Relaxed structures from a DFT study of C on Si's site at the 90° Shockley partial in Si (Fd-3m)

They can include metastable forms and reference structures, such as a clean host or a free molecule. Learned potentials proposed many of the starting structures, and made any amorphous part.

The defect in the dipole's cell (CSi575, charge +2), relaxed in r2SCAN:
576
Lattice="18.8602 -18.9094 0.0129 21.0645 18.9094 -0.0214 0 0 15.3992" pbc="T T T"
Si 19.633 -16.148 0.019
Si 21.827 -15.347 0.02
Si 15.062 -12.995 0.014
Si 21.735 -12.984 0.014
Si 17.284 -12.203 0.016
Si 23.925 -12.151 0.012
Si 10.546 -9.865 0.014
Si 17.256 -9.836 0.012
Si 23.909 -9.801 0.008
Si 19.482 -9.052 0.01
Si 19.517 -6.688 0.011
Si 26.159 -6.655 0
Si 8.26 -5.887 0.01
Si 15.067 -5.897 0.005
Si 21.745 -5.9 0.007
Si 28.38 -5.857 0.02
Si 15.168 -3.53 0.005
Si 21.855 -3.538 0.009
Si 28.47 -3.481 0.033
Si 3.677 -2.761 0.021
Si 17.442 -2.756 0.004
Si 24.088 -2.749 0
Si 17.744 -0.404 0.013
Si 36.67 -0.423 -0.004
Si 1.066 0.394 0.032
Si 34.017 2.712 0.012
Si 7.336 2.789 0.003
Si 20.264 2.75 0.005
Si 13.744 2.894 0.017
Si 22.513 3.543 0.003
Si 36.225 3.55 0.005
Si 15.954 3.606 0.006
Si 29.361 5.824 0.023
Si 16.015 5.944 0.01
Si 22.621 5.904 0.003
Si 31.602 6.644 -0.004
Si 18.227 6.71 0.002
Si 24.865 6.675 0.004
Si 24.896 9.044 0.003
Si 11.64 9.063 -0.009
Si 18.248 9.06 0.006
Si 13.846 9.828 0.024
Si 20.458 9.847 -0.001
Si 27.132 9.82 0.015
Si 20.421 12.206 -0.003
Si 27.105 12.199 0.002
Si 16.019 12.94 -0.006
Si 22.632 12.992 -0.004
Si 22.529 15.354 -0.006
Si 18.095 16.128 -0.003
Si 3.334 -0.401 0.082
Si 7.625 0.425 0.074
Si 29.334 3.428 0.065
Si 13.823 12.161 0.058
Si 30.67 -2.559 0.245
Si 13.351 0.611 0.263
C 31.155 -0.664 0.652
Si 11.135 0.614 1.255
Si 33.049 -0.631 1.504
Si 11.719 -3.427 1.807
Si 27.715 -0.446 1.825
Si 10.576 2.865 1.76
Si 16.313 -16.147 1.943
Si 18.518 -15.348 1.945
Si 18.413 -12.988 1.938
Si 25.019 -12.957 1.923
Si 13.892 -12.253 1.936
Si 20.623 -12.198 1.936
Si 13.89 -9.861 1.929
Si 20.594 -9.838 1.932
Si 27.184 -9.814 1.906
Si 16.128 -9.062 1.939
Si 29.402 -9.087 1.922
Si 9.43 -9.045 1.942
Si 22.804 -9.039 1.933
Si 29.394 -6.766 1.925
Si 16.165 -6.685 1.941
Si 22.839 -6.686 1.93
Si 9.435 -6.64 1.931
Si 18.412 -5.906 1.937
Si 25.055 -5.903 1.923
Si 11.686 -5.826 1.869
Si 25.149 -3.553 1.923
Si 4.831 -3.539 1.95
Si 18.521 -3.539 1.941
Si 33.707 -2.859 1.906
Si 27.366 -2.784 1.95
Si 14.057 -2.702 1.909
Si 20.772 -2.749 1.93
Si 21.055 -0.396 1.913
Si 23.327 0.392 1.858
Si 37.687 0.401 1.922
Si 23.626 2.743 1.917
Si 4.07 2.76 1.935
Si 16.969 2.758 1.938
Si 32.737 3.402 1.916
Si 19.195 3.545 1.932
Si 25.917 3.491 1.912
Si 6.225 3.607 1.905
Si 12.711 3.73 1.921
Si 32.718 5.81 1.914
Si 19.299 5.903 1.93
Si 25.991 5.867 1.919
Si 12.732 6.038 1.932
Si 14.948 6.743 1.935
Si 21.524 6.694 1.928
Si 8.34 6.771 1.862
Si 28.27 9.021 1.939
Si 14.95 9.072 1.948
Si 21.558 9.058 1.928
Si 17.152 9.848 1.931
Si 23.784 9.841 1.926
Si 17.114 12.194 1.931
Si 23.756 12.209 1.924
Si 19.309 12.986 1.924
Si 25.981 13.002 1.928
Si 19.203 15.34 1.919
Si 21.392 16.141 1.918
Si 21.062 18.501 1.929
Si 31.58 -5.994 2
Si 7.056 -2.71 1.957
Si 14.531 -0.373 2.012
Si 30.024 0.184 2.027
Si 4.469 0.41 2.001
Si 16.751 0.401 1.963
Si 30.43 2.564 1.987
Si 28.253 6.619 1.96
Si 31.55 -3.667 2.086
Si 6.783 -0.343 2.107
Si 11.232 -0.343 3.464
Si 34.112 0.304 3.584
Si 26.592 0.366 3.72
Si 9.468 3.683 3.696
Si 26.088 -9.067 3.839
Si 12.772 -9.035 3.846
Si 26.094 -6.739 3.85
Si 12.791 -6.634 3.825
Si 21.861 -3.542 3.849
Si 24.09 -2.752 3.841
Si 10.659 -2.651 3.755
Si 24.354 -0.4 3.794
Si 36.483 -0.419 3.751
Si 1.09 0.401 3.848
Si 33.96 2.682 3.813
Si 13.684 2.783 3.829
Si 22.53 3.538 3.844
Si 36.189 3.518 3.833
Si 22.634 5.904 3.848
Si 9.446 6.009 3.765
Si 31.606 6.627 3.85
Si 24.881 6.678 3.843
Si 24.914 9.056 3.846
Si 20.412 12.196 3.85
Si 27.149 12.246 3.848
Si 16.006 12.982 3.849
Si 22.622 12.982 3.847
Si 22.513 15.342 3.842
Si 18.09 16.156 3.829
Si 19.638 -16.146 3.87
Si 21.829 -15.345 3.871
Si 15.05 -13.02 3.856
Si 21.726 -12.991 3.862
Si 17.276 -12.22 3.86
Si 23.922 -12.195 3.857
Si 10.545 -9.877 3.862
Si 17.256 -9.85 3.858
Si 23.887 -9.848 3.855
Si 19.483 -9.061 3.857
Si 19.523 -6.696 3.856
Si 28.31 -6.038 3.853
Si 15.052 -5.871 3.864
Si 21.749 -5.901 3.853
Si 8.323 -5.807 3.865
Si 28.338 -3.732 3.859
Si 34.786 -3.576 3.864
Si 15.128 -3.493 3.871
Si 8.309 -3.392 3.855
Si 3.654 -2.771 3.866
Si 17.422 -2.742 3.867
Si 3.324 -0.409 3.873
Si 17.731 -0.39 3.924
Si 13.43 0.425 3.903
Si 20.005 0.395 3.872
Si 27.004 2.692 3.861
Si 20.278 2.75 3.855
Si 7.292 2.892 3.857
Si 29.351 3.351 3.946
Si 15.901 3.555 3.857
Si 29.37 5.773 3.893
Si 15.991 5.909 3.861
Si 18.208 6.688 3.853
Si 11.64 6.779 3.851
Si 18.237 9.041 3.852
Si 11.633 9.1 3.857
Si 13.85 9.836 3.873
Si 20.447 9.836 3.852
Si 27.154 9.851 3.856
Si 13.827 12.164 3.901
Si 30.479 -2.892 4.039
Si 7.695 0.601 4.124
Si 29.983 -0.619 4.399
Si 9.901 0.604 5.125
Si 27.767 -0.606 5.472
Si 10.443 2.85 5.629
Si 11.709 -3.437 5.74
Si 33.402 -0.421 5.695
Si 37.645 0.388 5.682
Si 8.353 6.748 5.715
Si 21.064 18.509 5.731
Si 16.281 -16.157 5.782
Si 18.495 -15.362 5.79
Si 18.401 -12.999 5.788
Si 25.017 -12.945 5.797
Si 13.932 -12.212 5.781
Si 20.613 -12.21 5.788
Si 13.91 -9.834 5.769
Si 20.583 -9.849 5.785
Si 27.19 -9.827 5.761
Si 9.43 -9.054 5.788
Si 16.145 -9.05 5.78
Si 22.793 -9.057 5.779
Si 29.398 -9.062 5.795
Si 9.433 -6.651 5.785
Si 16.18 -6.68 5.777
Si 22.821 -6.706 5.781
Si 29.394 -6.74 5.804
Si 18.425 -5.905 5.779
Si 25.033 -5.934 5.774
Si 11.68 -5.835 5.763
Si 4.816 -3.556 5.782
Si 25.109 -3.594 5.773
Si 18.54 -3.543 5.778
Si 27.322 -2.879 5.761
Si 33.697 -2.781 5.787
Si 7.027 -2.711 5.772
Si 14.018 -2.696 5.818
Si 20.792 -2.749 5.776
Si 21.099 -0.398 5.781
Si 4.308 0.404 5.825
Si 16.591 0.408 5.845
Si 23.352 0.397 5.752
Si 4.071 2.771 5.784
Si 16.955 2.754 5.786
Si 23.619 2.751 5.774
Si 19.192 3.538 5.775
Si 25.894 3.516 5.773
Si 32.847 3.496 5.777
Si 6.233 3.627 5.801
Si 12.656 3.586 5.754
Si 12.699 5.933 5.763
Si 19.298 5.9 5.777
Si 25.983 5.883 5.774
Si 32.777 5.871 5.77
Si 28.245 6.631 5.796
Si 14.911 6.705 5.782
Si 21.526 6.686 5.773
Si 14.929 9.049 5.797
Si 21.558 9.05 5.775
Si 28.266 9.025 5.78
Si 17.139 9.827 5.771
Si 23.784 9.83 5.773
Si 17.108 12.175 5.763
Si 23.752 12.198 5.769
Si 19.299 12.992 5.768
Si 25.976 12.986 5.772
Si 19.196 15.353 5.76
Si 21.392 16.147 5.762
Si 31.601 -5.999 5.851
Si 31.579 -3.68 5.921
Si 6.519 -0.377 5.886
Si 14.268 -0.334 5.948
Si 30.629 2.657 5.889
Si 31.215 0.351 6.148
Si 9.808 -0.376 7.312
Si 26.842 0.324 7.521
Si 10.407 -2.684 7.597
Si 24.5 -0.409 7.631
Si 34.508 0.379 7.588
Si 9.462 3.674 7.588
Si 9.437 5.998 7.643
Si 19.625 -16.151 7.718
Si 21.82 -15.353 7.72
Si 15.062 -12.995 7.713
Si 21.728 -12.991 7.713
Si 17.285 -12.203 7.715
Si 23.916 -12.163 7.712
Si 10.549 -9.87 7.715
Si 17.257 -9.835 7.712
Si 23.894 -9.818 7.708
Si 12.783 -9.056 7.697
Si 19.484 -9.052 7.71
Si 26.103 -9.037 7.686
Si 12.814 -6.67 7.674
Si 19.521 -6.687 7.711
Si 26.126 -6.696 7.701
Si 8.261 -5.889 7.71
Si 15.069 -5.897 7.704
Si 21.75 -5.898 7.706
Si 28.338 -5.928 7.723
Si 28.383 -3.583 7.732
Si 34.798 -3.628 7.684
Si 8.182 -3.514 7.699
Si 15.171 -3.53 7.704
Si 21.866 -3.536 7.706
Si 3.675 -2.76 7.719
Si 17.446 -2.755 7.702
Si 24.105 -2.748 7.697
Si 17.752 -0.404 7.708
Si 36.71 -0.407 7.662
Si 1.05 0.391 7.725
Si 19.996 0.396 7.683
Si 20.271 2.749 7.702
Si 27.04 2.687 7.666
Si 34.005 2.709 7.71
Si 7.335 2.788 7.703
Si 13.743 2.897 7.716
Si 22.522 3.538 7.699
Si 36.216 3.548 7.702
Si 15.952 3.613 7.707
Si 29.368 5.815 7.724
Si 22.626 5.9 7.701
Si 16.011 5.953 7.711
Si 31.609 6.638 7.697
Si 11.643 6.743 7.684
Si 18.224 6.715 7.7
Si 24.872 6.67 7.702
Si 24.898 9.039 7.701
Si 11.639 9.066 7.694
Si 18.244 9.065 7.701
Si 13.847 9.831 7.73
Si 27.138 9.806 7.712
Si 20.455 9.85 7.697
Si 20.416 12.21 7.694
Si 27.108 12.189 7.701
Si 16.017 12.946 7.688
Si 22.629 12.994 7.694
Si 22.525 15.357 7.69
Si 18.098 16.138 7.69
Si 3.323 -0.401 7.779
Si 7.623 0.424 7.775
Si 29.342 3.42 7.756
Si 13.822 12.163 7.767
Si 30.592 -2.855 7.875
Si 13.35 0.614 7.963
Si 31.119 -0.61 8.358
Si 11.134 0.615 8.955
Si 33.325 -0.602 9.345
Si 11.72 -3.428 9.505
Si 23.338 0.388 9.548
Si 10.576 2.867 9.461
Si 16.306 -16.145 9.644
Si 18.514 -15.348 9.645
Si 18.411 -12.988 9.639
Si 25.018 -12.959 9.623
Si 13.891 -12.256 9.638
Si 20.622 -12.2 9.637
Si 13.89 -9.863 9.63
Si 20.592 -9.839 9.633
Si 27.184 -9.816 9.609
Si 16.129 -9.063 9.638
Si 29.403 -9.088 9.628
Si 9.431 -9.049 9.643
Si 22.802 -9.041 9.634
Si 29.398 -6.767 9.637
Si 16.166 -6.685 9.641
Si 22.836 -6.687 9.633
Si 9.435 -6.643 9.63
Si 18.413 -5.906 9.636
Si 25.052 -5.905 9.627
Si 11.686 -5.828 9.569
Si 25.151 -3.552 9.63
Si 4.828 -3.54 9.647
Si 18.525 -3.539 9.639
Si 33.74 -2.889 9.625
Si 20.778 -2.75 9.627
Si 14.058 -2.702 9.607
Si 21.063 -0.396 9.605
Si 27.65 -0.428 9.595
Si 37.679 0.402 9.626
Si 23.632 2.739 9.616
Si 4.067 2.759 9.634
Si 16.97 2.759 9.634
Si 32.729 3.388 9.632
Si 19.197 3.545 9.628
Si 25.926 3.485 9.612
Si 6.223 3.605 9.605
Si 12.711 3.732 9.622
Si 32.717 5.8 9.62
Si 19.3 5.905 9.626
Si 25.995 5.861 9.619
Si 12.731 6.04 9.634
Si 21.526 6.694 9.623
Si 8.339 6.769 9.563
Si 14.945 6.75 9.64
Si 28.273 9.009 9.643
Si 21.557 9.058 9.624
Si 17.152 9.849 9.629
Si 23.784 9.841 9.623
Si 17.113 12.194 9.626
Si 23.754 12.209 9.622
Si 19.307 12.991 9.624
Si 25.981 13 9.624
Si 19.203 15.345 9.615
Si 21.393 16.144 9.617
Si 21.055 18.502 9.632
Si 31.591 -5.998 9.731
Si 27.369 -2.782 9.665
Si 7.054 -2.71 9.656
Si 14.533 -0.373 9.707
Si 4.459 0.408 9.701
Si 16.753 0.401 9.656
Si 28.26 6.603 9.67
Si 14.946 9.083 9.658
Si 31.565 -3.674 9.815
Si 6.776 -0.344 9.807
Si 30.392 2.636 9.75
Si 29.85 0.331 10.084
Si 11.234 -0.343 11.162
Si 34.188 0.335 11.387
Si 9.468 3.684 11.396
Si 26.089 -9.065 11.541
Si 12.771 -9.037 11.547
Si 12.79 -6.636 11.525
Si 24.083 -2.757 11.549
Si 10.659 -2.651 11.453
Si 24.3 -0.403 11.516
Si 36.517 -0.416 11.498
Si 26.513 0.375 11.46
Si 33.967 2.701 11.535
Si 13.685 2.782 11.527
Si 22.529 3.537 11.54
Si 36.195 3.527 11.54
Si 22.633 5.904 11.545
Si 9.446 6.011 11.467
Si 24.88 6.678 11.54
Si 24.913 9.056 11.544
Si 20.412 12.197 11.548
Si 27.148 12.246 11.545
Si 22.622 12.983 11.546
Si 22.511 15.343 11.543
Si 18.102 16.152 11.538
Si 19.635 -16.146 11.57
Si 21.827 -15.346 11.571
Si 15.053 -13.014 11.559
Si 21.726 -12.991 11.562
Si 17.277 -12.217 11.562
Si 23.922 -12.194 11.558
Si 10.544 -9.88 11.564
Si 17.256 -9.849 11.559
Si 23.887 -9.847 11.556
Si 19.482 -9.061 11.558
Si 19.521 -6.698 11.557
Si 26.095 -6.736 11.553
Si 28.311 -6.03 11.56
Si 15.052 -5.872 11.562
Si 21.745 -5.904 11.555
Si 8.322 -5.807 11.562
Si 28.336 -3.723 11.578
Si 34.813 -3.61 11.57
Si 15.129 -3.494 11.569
Si 21.856 -3.545 11.552
Si 8.309 -3.391 11.553
Si 3.653 -2.77 11.565
Si 17.423 -2.743 11.563
Si 3.316 -0.409 11.576
Si 17.73 -0.391 11.618
Si 1.078 0.4 11.557
Si 13.433 0.424 11.6
Si 20.003 0.396 11.564
Si 26.994 2.694 11.577
Si 20.278 2.751 11.551
Si 7.292 2.892 11.557
Si 15.902 3.554 11.554
Si 29.364 5.78 11.634
Si 15.993 5.908 11.559
Si 31.602 6.623 11.556
Si 18.209 6.688 11.55
Si 11.641 6.78 11.554
Si 18.237 9.042 11.55
Si 11.635 9.102 11.563
Si 13.848 9.846 11.592
Si 20.447 9.837 11.55
Si 27.153 9.852 11.553
Si 13.825 12.178 11.637
Si 16.017 12.959 11.561
Si 29.342 3.362 11.727
Si 30.465 -2.853 11.761
Si 7.695 0.601 11.822
Si 29.928 -0.613 12.348
Si 9.902 0.603 12.822
Si 27.676 -0.602 13.216
Si 10.443 2.848 13.328
Si 11.709 -3.436 13.438
Si 33.383 -0.454 13.44
Si 37.645 0.387 13.427
Si 8.356 6.755 13.416
Si 16.287 -16.157 13.488
Si 18.5 -15.361 13.493
Si 18.403 -12.998 13.489
Si 25.02 -12.941 13.497
Si 13.921 -12.223 13.484
Si 20.615 -12.209 13.488
Si 13.904 -9.842 13.47
Si 20.583 -9.849 13.486
Si 27.196 -9.818 13.463
Si 16.14 -9.055 13.481
Si 22.793 -9.058 13.48
Si 9.428 -9.049 13.487
Si 29.403 -9.048 13.498
Si 16.175 -6.684 13.478
Si 22.819 -6.708 13.483
Si 29.405 -6.722 13.51
Si 9.433 -6.648 13.484
Si 18.42 -5.908 13.479
Si 25.03 -5.937 13.477
Si 11.68 -5.834 13.462
Si 4.815 -3.554 13.481
Si 25.098 -3.602 13.483
Si 18.533 -3.545 13.478
Si 27.305 -2.882 13.48
Si 20.783 -2.751 13.476
Si 33.722 -2.799 13.481
Si 7.027 -2.711 13.47
Si 14.018 -2.696 13.517
Si 21.07 -0.398 13.486
Si 4.31 0.405 13.525
Si 16.593 0.406 13.543
Si 23.308 0.403 13.465
Si 4.073 2.773 13.484
Si 16.956 2.751 13.483
Si 23.606 2.754 13.478
Si 19.191 3.537 13.473
Si 25.88 3.523 13.479
Si 32.832 3.472 13.497
Si 6.235 3.63 13.501
Si 12.657 3.583 13.453
Si 12.701 5.929 13.463
Si 19.298 5.9 13.476
Si 25.976 5.89 13.478
Si 32.762 5.855 13.476
Si 14.914 6.697 13.483
Si 21.526 6.686 13.47
Si 28.231 6.655 13.509
Si 14.934 9.039 13.5
Si 21.558 9.05 13.473
Si 28.26 9.042 13.486
Si 17.143 9.818 13.476
Si 23.784 9.83 13.471
Si 17.116 12.163 13.473
Si 23.752 12.198 13.468
Si 19.304 12.988 13.472
Si 25.975 12.988 13.47
Si 19.203 15.348 13.467
Si 21.395 16.146 13.469
Si 21.064 18.508 13.454
Si 31.592 -5.931 13.58
Si 6.52 -0.376 13.584
Si 14.269 -0.335 13.646
Si 31.566 -3.584 13.676
Si 30.639 2.552 13.682
Si 31.224 0.192 14.191
Si 9.81 -0.376 15.01
Si 26.775 0.328 15.231
Si 10.408 -2.683 15.296
Si 24.456 -0.406 15.336
Si 34.45 0.371 15.32
Si 9.463 3.674 15.287
Si 9.438 5.997 15.342
Si 12.781 -9.055 15.396
Si 26.121 -9.007 15.385
Si 12.812 -6.669 15.374
Si 34.797 -3.635 15.391
Si 8.183 -3.513 15.398
Si 19.983 0.397 15.392
Si 27.027 2.689 15.369
Si 11.644 6.741 15.382
